Relaxed point defects in O9Gd4K6 (C2/m)

Each is one defect in a periodic cell, named by the atoms that it adds and removes. Nearby atoms may have rearranged, and its site needn't be the most stable one. Unless it was free, the lattice is the bulk crystal's, which may come from another functional.

One interstitial O atom (Gd8K12O19), relaxed in r2SCAN with the lattice free:
39
Lattice="0 -7.072 0 2.608 0 -6.8425 16.5178 -8.8399 -5.8873" pbc="T T T"
K 18.345 -14.111 -11.221
K 18.347 -10.596 -11.22
K 15.22 -12.353 -10.738
K 15.209 -8.818 -10.698
K 12.379 -10.556 -10.068
K 12.375 -7.081 -10.064
O 14.777 -14.127 -8.639
O 14.783 -10.58 -8.637
O 11.822 -12.353 -8.029
O 11.821 -8.818 -7.994
Gd 14.022 -12.354 -7.364
O 8.829 -10.585 -7.408
O 8.846 -7.051 -7.401
Gd 14.22 -8.818 -7.213
O 5.89 -8.79 -6.816
O 5.891 -5.309 -6.812
Gd 11.113 -10.566 -6.67
Gd 11.114 -7.069 -6.667
O 3.266 -3.514 -6.5
O 15.912 -12.353 -6.217
Gd 8.105 -8.818 -6.067
O 16.196 -8.817 -6.059
Gd 8.121 -5.281 -6.059
O 13.261 -10.589 -5.893
O 13.266 -7.046 -5.891
Gd 5.147 -7.048 -5.404
Gd 5.157 -3.515 -5.369
O 10.308 -8.816 -5.313
O 10.31 -5.284 -5.314
O 7.284 -7.052 -4.713
O 7.349 -3.511 -4.704
O 4.404 -8.792 -4.095
O 4.405 -5.307 -4.094
K 6.839 -8.815 -2.625
K 6.848 -5.284 -2.625
K 3.972 -7.047 -2.007
K 3.935 -3.517 -1.99
K 0.79 -5.27 -1.52
K 0.791 -1.757 -1.52
